Relaxed structures: Sc3In on amorphous Al2O3

The learned potential PET-MAD made the oxide and the electrode by melting and quenching. DFT then relaxed the atoms toward forces of 0.1 eV/Å.

A periodic stack of oxide and electrode (Al58In12O87Sc36), relaxed in r2SCAN:
193
Lattice="10.5 0 0 0 10.5 0 0 0 25.8247" pbc="T T T"
Al 2.781 6.083 0.326
O 6.144 3.494 0.352
O 8.912 4.773 0.442
Al 0.319 0.711 0.588
Al 5.746 1.805 0.626
O 6.191 5.981 0.583
O 3.979 1.503 0.656
O 3.475 4.329 0.653
Al 2.764 2.765 0.91
O 1.696 10.063 0.947
Al 3.51 10.275 0.868
O 1.075 6.156 1.088
Al 7.244 4.68 1.182
Al 5.653 7.643 1.224
Al 1.109 8.118 1.232
O 9.805 8.351 1.265
Al 10.085 5.445 1.644
O 3.98 6.894 1.561
O 4.875 9.532 1.695
O 10.152 1.425 2.041
O 6.209 1.373 2.264
O 2.287 2.62 2.6
O 8.898 6.39 2.568
O 8.086 9.954 2.584
O 6.569 7.901 2.689
O 0.169 4.28 2.802
Al 6.298 10.028 2.757
O 7.267 4.183 2.881
O 1.886 8.049 2.887
Al 8.785 8.281 2.968
Al 0.555 2.585 3.103
Al 3.284 6.929 3.205
Al 9.294 0.548 3.476
Al 6.528 2.624 3.512
O 2.644 5.353 3.662
O 10.109 9.354 3.831
Al 3.055 3.649 3.885
Al 8.024 5.619 3.971
O 4.74 2.969 4.108
O 7.945 1.717 4.244
O 0.084 1.51 4.424
Al 0.738 5.17 4.443
Al 1.044 8.528 4.4
O 4.303 7.584 4.532
Al 6.199 7.773 4.499
O 6.051 9.696 4.468
O 8.165 7.623 4.581
O 6.448 5.919 4.833
O 9.444 5.014 4.857
O 1.488 3.58 4.957
O 0.915 6.882 5.122
O 2.21 9.202 5.552
O 2.913 1.655 5.917
Al 0.805 2.137 5.936
Al 4.524 2.463 5.902
Al 7.834 1.968 6.042
Al 3.666 8.275 6.045
O 5.978 1.477 6.102
O 7.473 3.72 6.115
Al 6.133 10.16 6.212
O 4.67 4.145 6.448
Al 6.314 5.05 6.426
Al 8.204 7.64 6.363
O 6.534 8.29 6.429
Al 9.156 4.517 6.544
O 8.141 0.262 6.71
O 9.775 8.363 6.712
O 4.391 9.781 6.74
Al 2.54 0.092 6.777
O 9.669 2.722 6.752
O 0.727 0.577 6.881
O 8.124 6.006 7.038
Al 0.617 7.06 6.983
O 0.216 5.29 7.108
Al 9.773 10.09 7.323
O 3.823 7.219 7.469
Sc 4.138 5.201 8.088
Sc 5.676 7.987 8.362
Sc 7.549 0.091 9.039
Sc 4.374 0.278 8.957
Sc 9.219 2.635 8.959
Sc 0.595 5.113 9.09
Sc 7.827 5.744 9.126
Sc 2.553 7.805 9.238
Sc 1.219 0.402 9.331
In 2.772 2.928 9.442
Sc 10.014 8.323 9.623
In 6.022 2.894 9.681
In 5.4 6.152 10.789
Sc 7.528 8.271 11.29
In 4.502 9.025 11.411
Sc 9.417 0.379 11.59
Sc 0.611 2.951 11.576
Sc 2.547 5.343 11.6
Sc 6.495 0.824 11.907
Sc 8.064 3.679 11.856
Sc 10.116 6.236 11.862
Sc 3.322 1.407 12.004
Sc 1.442 9.023 12.048
In 5.095 3.828 12.571
Sc 7.532 6.192 13.579
Sc 4.549 6.572 13.65
In 0.942 0.932 14.004
Sc 9.49 8.669 14.09
Sc 3.397 9.671 14.292
Sc 2.545 3.614 14.388
Sc 10.046 4.421 14.414
In 1.61 6.878 14.363
Sc 6.43 9.064 14.367
Sc 8.37 1.143 14.645
In 5.253 1.538 14.604
In 7.172 3.774 15.042
In 4.635 4.572 16.353
Sc 3.867 7.551 16.379
Sc 1.167 9.387 16.433
In 9.875 6.877 16.546
Sc 3.071 1.475 16.716
Sc 0.071 2.174 16.666
Sc 6.818 6.657 16.877
In 5.408 10.089 16.91
Sc 1.562 4.781 17.243
Sc 8.486 9.795 17.201
Sc 8.808 4.34 17.527
Sc 6.304 2.233 17.583
O 3.465 7.716 18.312
O 0.009 3.589 18.37
O 1.599 9.602 18.431
Al 0.416 0.404 18.757
O 6.525 7.293 18.888
O 2.048 5.225 19.127
O 9.412 9.881 19.068
Al 6.259 4.649 19.306
Al 4.809 7.225 19.323
O 5.914 2.889 19.484
Al 0.56 6.173 19.631
Al 2.63 8.767 19.577
O 4.681 5.489 19.702
O 9.468 7.061 20.01
Al 0.418 3.117 20.093
Al 7.688 6.872 20.159
Al 3.24 4.579 20.337
O 1.605 7.493 20.388
O 4.366 8.549 20.434
Al 9.398 8.786 20.382
O 2.168 3.064 20.61
O 6.917 0.753 20.843
O 0.125 4.851 20.875
O 7.011 5.47 20.979
Al 5.663 2.152 21.088
O 9.752 2.231 21.08
O 7.753 8.481 21.076
O 2.403 9.965 21.059
O 4.42 3.549 21.543
Al 8.248 1.708 21.65
O 4.339 1.018 21.744
O 10.236 9.373 21.787
Al 4.091 9.647 21.799
O 2.994 5.565 21.885
Al 7.083 9.862 21.913
Al 3.073 2.298 21.966
Al 2.212 7.096 21.989
O 7.032 2.908 22.091
Al 1.124 10.441 22.145
Al 7.053 4.607 22.523
Al 10.332 5.248 22.539
O 1.546 1.514 22.772
O 0.619 6.844 22.839
O 3.248 8.263 22.83
O 8.196 0.375 22.943
O 5.68 9.497 22.911
Al 3.988 4.714 23.093
O 8.653 5.048 23.224
Al 10.337 8.39 23.307
O 3.061 3.255 23.606
O 5.716 4.735 23.69
O 1.15 9.541 23.771
O 0.395 4.173 23.903
Al 1.444 2.75 24.044
O 9.024 8.094 24.304
Al 2.644 8.804 24.365
Al 8.199 0.976 24.597
O 8.801 2.527 24.638
O 3.736 5.812 24.617
Al 9.247 4.132 24.65
Al 5.746 9.685 24.686
O 3.994 9.721 25.039
O 6.486 0.768 25.18
Al 5.091 4.877 25.456
O 9.325 0.028 25.599
O 2.166 7.767 25.634
O 1.339 2.139 25.728
O 6.749 8.643 25.777
Al 8.65 8.82 25.803

A periodic stack of oxide and electrode (Al58In12O87Sc36), relaxed in r2SCAN:
193
Lattice="10.5 0 0 0 10.5 0 0 0 26.4218" pbc="T T T"
O 5.972 10.337 0.035
Al 5.022 3.831 0.248
Al 5.77 8.636 0.289
O 6.663 3.037 0.428
O 0.344 1.538 0.672
O 7.475 8.155 0.807
Al 5.921 1.327 0.881
Al 0.536 3.281 0.889
Al 2.374 5.188 0.901
O 0.34 9.498 0.981
O 4.237 8.268 1.062
Al 0.135 7.75 1.642
Al 7.909 3.152 1.713
O 2.136 3.552 1.699
O 1.529 6.505 1.764
O 9.632 3.744 1.882
Al 0.836 0.376 2.006
O 4.679 3.971 2.008
O 7.564 1.447 2.149
O 4.793 1.291 2.274
O 9.218 6.751 2.373
Al 3.487 2.585 2.468
O 5.918 6.788 2.487
O 7.434 4.588 2.624
Al 7.611 7.521 2.57
Al 4.331 7.573 2.647
O 2.394 0.805 2.729
Al 5.756 5.053 2.855
Al 9.349 5.106 3.171
Al 3.965 0.122 3.315
Al 8.286 0.389 3.348
O 10.098 0.559 3.28
O 0.726 8.316 3.3
O 7.791 9.172 3.497
O 3.413 6.314 3.561
Al 1.66 6.731 3.553
O 4.152 8.922 3.736
O 0.423 5.486 4.074
O 3.524 2.736 4.255
O 7.625 6.825 4.456
O 5.552 4.938 4.577
O 8.711 4.306 4.744
O 4.762 0.373 4.915
Al 10.293 1.025 5.005
Al 0.454 8.667 5.016
O 8.457 0.961 5.072
Al 7.239 5.237 5.143
Al 7.828 8.415 5.177
O 0.513 2.637 5.314
Al 2.247 3.088 5.444
Al 4.071 5.662 5.367
O 1.535 7.347 5.428
Al 4.609 1.958 5.577
Al 4.638 9.057 5.571
O 0.93 10.294 5.596
O 2.461 4.815 5.651
Al 0.983 5.757 5.8
O 4.57 7.262 5.863
O 9.43 8.49 5.917
O 6.134 2.662 6.123
Al 9.662 3.657 6.07
O 6.465 8.874 6.212
Al 7.484 1.495 6.624
O 3.187 2.209 6.641
O 3.413 9.539 6.789
O 10.422 4.988 6.915
O 7.111 5.237 6.859
O 8.898 2.526 7.105
O 4.569 4.972 7.118
Al 1.759 10.089 7.292
Sc 5.769 6.758 7.452
Al 6.08 3.913 7.582
Sc 9.848 8.54 8.139
Sc 6.921 9.575 8.197
Sc 3.129 1.861 8.624
Sc 3.976 9.417 8.754
Sc 3.615 4.931 8.961
Sc 10.415 5.271 8.995
Sc 9.027 1.855 9.079
Sc 6.021 1.548 9.496
In 1.914 7.359 9.571
In 7.986 6.869 9.672
Sc 1.289 10.32 10.137
In 1.017 2.849 10.273
Sc 6.357 4.38 10.517
Sc 5.03 7.183 10.484
Sc 8.418 9.825 10.726
Sc 3.846 2.569 11.604
Sc 5.236 10.024 11.68
Sc 9.196 4.425 11.841
Sc 10.18 7.589 11.775
Sc 1.738 5.123 11.916
In 7.439 1.906 12.162
Sc 2.668 8.154 12.444
In 7.201 6.84 12.534
Sc 10.462 1.286 12.742
Sc 4.521 5.445 13.112
In 2.818 0.385 13.291
Sc 7.99 9.556 13.693
Sc 5.484 1.231 14.335
In 10.464 3.858 14.483
Sc 7.144 4.156 14.47
Sc 2.906 3.092 14.622
Sc 9.284 6.595 14.556
Sc 5.093 8.347 14.566
Sc 1.891 6.267 14.821
Sc 0.624 9.409 14.944
Sc 8.352 1.333 15.56
In 4.476 5.361 16.024
In 3.265 0.344 16.233
In 0.664 1.659 16.399
In 8.528 8.904 16.462
Sc 7.024 6.32 17.052
Sc 3.403 7.898 17.063
Sc 5.775 3.004 17.174
Sc 5.965 9.993 17.245
Sc 9.096 3.831 17.26
Sc 1.862 4.522 17.341
In 10.174 6.683 17.378
O 3.601 7.808 19.125
O 5.853 2.79 19.334
O 8.902 3.214 19.3
O 5.43 10.167 19.271
Al 7.35 4.089 19.4
O 1.989 5.033 19.355
Al 2.252 6.757 19.639
O 0.868 7.814 19.6
Al 6.263 1.1 19.95
Al 8.82 6.886 20.021
O 0.911 2.411 20.079
Al 4.122 9.239 20.053
O 2.586 10.227 20.108
O 10.245 0.105 20.24
Al 9.66 1.944 20.303
O 7.512 5.668 20.333
Al 0.997 9.375 20.299
O 8.187 8.435 20.434
O 7.937 0.973 20.461
O 3.291 2.74 20.575
Al 1.857 3.822 20.583
Al 2.205 1.33 20.722
Al 8.707 9.953 20.926
Al 4.951 3.237 21.03
O 4.846 5.109 21.149
O 5.331 1.312 21.441
O 6.825 3.498 21.474
O 2.447 6.627 21.451
O 9.78 6.53 21.576
O 4.377 8.616 21.717
Al 6.605 5.284 21.808
O 0.885 8.873 22.025
O 9.681 2.574 22.119
Al 4.173 6.556 22.077
Al 0.878 7.116 22.151
O 1.517 0.964 22.323
O 1.662 3.907 22.358
Al 8.092 3.063 22.673
O 5.959 6.693 22.682
O 9.053 10.119 22.683
O 4.639 3.265 22.994
Al 5.48 1.742 23.127
O 8.046 4.828 23.132
Al 0.342 10.224 23.118
Al 0.828 2.389 23.202
Al 9.146 6.185 23.216
Al 4.641 9.507 23.251
Al 3.109 4.024 23.461
O 7.226 1.7 23.605
O 6.445 9.402 23.622
O 3.604 5.751 23.675
O 0.345 6.335 23.763
O 4.331 0.644 23.885
Al 7.906 0.019 23.973
Al 6.606 7.644 23.956
O 0.017 1.217 24.315
O 8.296 7.373 24.317
O 3.67 8.498 24.306
O 2.315 2.73 24.429
O 0.701 9.275 24.604
Al 3.279 1.406 25.174
Al 3.913 6.737 25.172
Al 2.283 8.954 25.31
O 5.639 7.345 25.394
O 8.798 9.991 25.444
Al 0.691 6.329 25.476
O 2.219 7.177 25.735
Al 0.165 0.16 25.79
O 2.351 0.12 25.886
Al 8.692 8.267 25.901
O 0.947 4.727 26.238
O 4.385 2.245 26.259
O 3.902 5.232 26.323
O 10.044 7.273 26.385

A periodic stack of oxide and electrode (Al58In12O87Sc36), relaxed in r2SCAN:
193
Lattice="10.5 0 0 0 10.5 0 0 0 26.3661" pbc="T T T"
Al 1.453 8.026 0.191
O 7.936 9.349 0.335
O 5.644 7.444 0.448
O 7.342 1.621 0.532
Al 3.913 1.238 0.569
Al 9.239 5.176 0.559
Al 2.094 5.374 0.554
O 5.123 10.38 0.628
Al 4.435 8.759 0.661
Al 6.83 0.022 1.044
O 8.507 3.602 1.012
O 0.403 4.9 1.105
O 8.316 6.465 1.161
Al 9.527 9.274 1.278
Al 6.43 3.147 1.38
O 2.217 6.938 1.486
Al 0.987 0.629 1.628
O 4.756 2.499 1.576
O 0.961 9.236 1.637
O 9.547 0.512 1.747
Al 6.699 6.554 1.695
O 2.706 1.184 1.905
O 5.93 4.912 1.872
Al 8.854 2.108 1.978
O 2.678 4.389 2.047
O 3.938 8.791 2.394
Al 0.985 4.152 2.633
Al 4.335 4.745 2.637
O 10.467 2.675 2.8
O 6.646 9.933 2.778
O 7.311 2.345 2.908
Al 2.921 7.447 2.968
O 9.36 8.675 3.016
Al 3.702 2.093 3.199
O 6.676 7.428 3.247
Al 0.538 9.088 3.436
O 4.16 6.319 3.481
Al 4.999 9.614 3.535
O 0.907 0.26 3.604
O 4.809 0.823 3.852
O 4.487 3.633 3.971
Al 7.827 8.813 3.961
Al 6.624 1.266 4.129
O 1.677 7.938 4.134
O 1.002 4.953 4.182
Al 0.691 1.828 4.253
O 2.251 2.631 4.251
Al 5.531 6.956 4.523
O 7.905 0.11 4.718
O 4.964 8.594 5.014
Al 2.47 4.191 5.283
O 6.035 5.524 5.377
O 6.229 2.255 5.53
O 8.84 4.781 5.485
O 7.994 7.943 5.508
Al 5.331 3.826 5.636
Al 10.47 5.149 5.633
O 10.22 1.854 5.682
Al 1.753 7.389 5.877
Al 9.062 0.54 5.963
O 2.669 5.93 5.982
O 10.144 9.633 6.225
Al 7.52 5.348 6.389
O 0.093 6.831 6.353
O 3.777 3.729 6.463
O 1.094 3.985 6.52
O 2.291 8.859 6.666
Al 9.202 8.136 6.779
O 6.615 3.95 7.203
Sc 4.26 9.063 7.243
O 8.167 1.207 7.282
Al 6.63 2.095 7.28
Al 0.452 2.494 7.343
O 1.574 1.053 7.5
Al 0.979 9.848 7.525
Sc 2.85 4.823 7.926
O 8.004 6.13 7.929
Sc 10.009 6.332 8.911
In 4.668 6.734 9.047
Sc 7.076 4.619 9.124
In 5.136 0.896 9.158
Sc 8.89 1.422 9.168
Sc 7.361 7.814 9.263
Sc 1.857 1.069 9.587
In 2.094 8.223 9.59
Sc 10.466 3.691 10.231
Sc 10.005 9.117 10.267
In 4.343 3.483 10.451
Sc 4.647 8.957 10.907
In 7.294 10.417 10.99
Sc 2.387 5.841 11.301
Sc 7.066 2.813 11.576
In 8.55 5.939 11.602
Sc 5.536 5.833 11.812
Sc 10.04 1.379 12.174
In 2.025 10.001 12.334
Sc 2.485 2.495 12.498
In 0.291 4.575 13.009
Sc 7.603 8.483 12.955
Sc 5.136 0.469 13.197
Sc 0.371 7.569 13.436
Sc 3.734 8.026 13.872
Sc 8.225 3.684 14.131
Sc 4.917 3.492 14.173
Sc 7.812 0.768 14.382
Sc 2.525 5.529 14.706
Sc 6.597 6.208 14.664
Sc 0.18 10.469 14.912
Sc 1.094 2.888 15.285
Sc 3.025 0.528 15.386
Sc 5.932 9.076 15.834
In 8.826 8.481 15.857
Sc 9.577 5.649 16.007
In 5.71 1.542 16.334
In 9.22 2.3 16.755
In 4.482 6.573 16.781
Sc 1.689 8.133 16.76
Sc 6.833 4.174 17.046
Sc 3.57 3.498 17.339
Sc 7.795 0.104 17.966
Sc 1.204 0.916 17.954
O 8.368 5.283 18.008
Sc 7.365 7.115 18.144
Sc 4.285 10.328 18.263
Al 10.195 6.911 18.496
Al 9.55 4.112 18.742
O 1.02 8.07 18.835
O 2.619 3.658 19.097
O 0.297 5.318 19.276
Al 4.937 5.339 19.282
O 2.833 0.721 19.508
O 8.861 7.684 19.56
O 8.636 0.179 19.898
O 0.56 1.776 19.854
Al 1.938 5.043 20.13
O 6.526 5.811 20.192
Al 2.243 2.337 20.27
O 8.726 3.502 20.266
Al 9.389 1.754 20.379
O 3.625 5.869 20.456
Al 1.241 8.225 20.536
Al 8.803 9.074 20.653
O 2.841 8.795 20.903
Al 3.701 10.479 21.032
Al 7.362 4.367 21.107
O 1.41 6.577 21.293
O 1.715 3.728 21.385
Al 6.8 7.024 21.522
O 10.446 9.042 21.479
Al 3.547 7.281 21.638
O 3.469 1.923 21.67
O 6.352 3.173 21.765
O 7.49 8.671 21.781
O 5.248 7.703 21.916
O 9.394 1.596 22.166
Al 5.24 2.054 22.447
O 7.716 5.713 22.355
Al 5.763 9.434 22.642
Al 0.84 5.796 22.796
O 4.054 10.129 22.781
Al 2.648 3.264 22.886
O 6.53 0.653 23.015
O 10.04 4.597 23.024
Al 10.115 2.845 23.286
Al 0.087 8.946 23.273
Al 8.268 0.832 23.361
O 2.304 4.992 23.417
O 3.022 7.524 23.392
O 10.237 7.127 23.481
O 1.271 2.316 23.724
O 4.34 3.145 23.661
Al 8.812 5.884 23.779
O 9.076 9.77 23.941
O 1.497 9.811 23.987
Al 3.359 9.176 24.14
O 8.768 2.225 24.41
O 5.367 8.789 24.38
O 4.992 5.916 24.464
Al 3.091 6.105 24.532
O 7.725 7.234 24.634
Al 1.655 0.956 24.873
Al 4.843 4.193 25.007
Al 5.973 7.272 25.002
O 8.769 4.815 25.24
O 3.334 1.032 25.327
Al 8.653 8.598 25.262
O 1.655 6.517 25.55
Al 7.967 3.15 25.662
O 6.262 3.624 25.849
O 3.387 4.725 25.877
O 3.05 8.74 25.943
O 10.171 8.356 26.157
O 0.767 1.055 26.321
